Relaxed surfaces of TlBi2O6 (P-31m)

Miller indices refer to the conventional cell with roughly a = 5.5 Å, c = 5.0 Å. A slab's termination, or an adsorbate's site, needn't be the most stable one. Unless it was free, the lattice is the bulk crystal's, which may come from another functional.

A (0001) slab (12 Bi, 36 O and 6 Tl atoms), relaxed in r2SCAN:
54
Lattice="5.6646 0 0 0 9.8114 0 0 0 28.6468" pbc="T T F"
Tl 0.023 0 7.072
O 2.15 0 8.512
O 4.602 1.801 8.542
O 1.723 2.955 8.479
O 4.983 4.906 8.523
O 1.723 6.856 8.479
O 4.602 8.01 8.542
Bi 2.821 1.644 9.632
Bi 0.007 3.279 9.59
Bi 0.007 6.533 9.59
Bi 2.821 8.168 9.632
O 3.649 0 10.791
O 0.979 1.719 10.796
O 3.836 3.182 10.773
O 0.877 4.906 10.772
O 3.836 6.63 10.773
O 0.979 8.093 10.796
Tl 5.659 0 11.931
Tl 2.838 4.906 11.911
O 1.981 0 13.237
O 4.669 1.707 13.223
O 1.85 3.187 13.219
O 4.81 4.906 13.202
O 1.85 6.625 13.219
O 4.669 8.105 13.223
Bi 2.83 1.635 14.338
Bi 0.002 3.27 14.309
Bi 0.002 6.541 14.309
Bi 2.83 8.176 14.338
O 3.687 0 15.445
O 0.982 1.719 15.428
O 3.828 3.199 15.424
O 0.851 4.906 15.41
O 3.828 6.613 15.424
O 0.982 8.092 15.428
Tl 5.659 0 16.736
Tl 2.838 4.906 16.716
O 1.956 0 17.875
O 4.661 1.724 17.873
O 1.854 3.187 17.85
O 4.848 4.906 17.856
O 1.854 6.625 17.85
O 4.661 8.087 17.873
Bi 0.011 3.262 19.014
Bi 0.011 6.549 19.014
Bi 2.825 1.627 19.057
Bi 2.825 8.185 19.057
O 3.514 0 20.124
O 3.895 3.104 20.104
O 0.682 4.906 20.135
O 3.895 6.707 20.104
O 1.11 1.951 20.168
O 1.11 7.861 20.168
Tl 2.809 4.906 21.574

A (0001) slab (6 Bi, 18 O and 3 Tl atoms), relaxed in r2SCAN with the first 9 atoms held:
27
Lattice="5.6646 0 0 -2.8323 4.9057 0 0 0 27.4005" pbc="T T F"
Tl 0 0 11.959
O 1.979 0 13.205
O -0.989 1.714 13.205
O 1.843 3.192 13.205
Bi 2.832 1.635 14.323
Bi 0 3.27 14.323
O 3.686 0 15.442
O 0.989 1.714 15.442
O -1.843 3.192 15.442
Tl 0 0 7.045
O 2.178 0 8.413
O -1.089 1.886 8.413
O 1.743 3.02 8.413
Bi 2.832 1.635 9.578
Bi 0 3.27 9.578
O 3.712 0 10.689
O 0.976 1.691 10.689
O -1.856 3.215 10.689
Tl 0 0 16.921
O 2.028 0 17.815
O -1.014 1.756 17.815
O 1.819 3.15 17.815
Bi 2.832 1.635 19.063
Bi 0 3.27 19.063
O 3.575 0 20.062
O 1.045 1.809 20.062
O -1.788 3.096 20.062
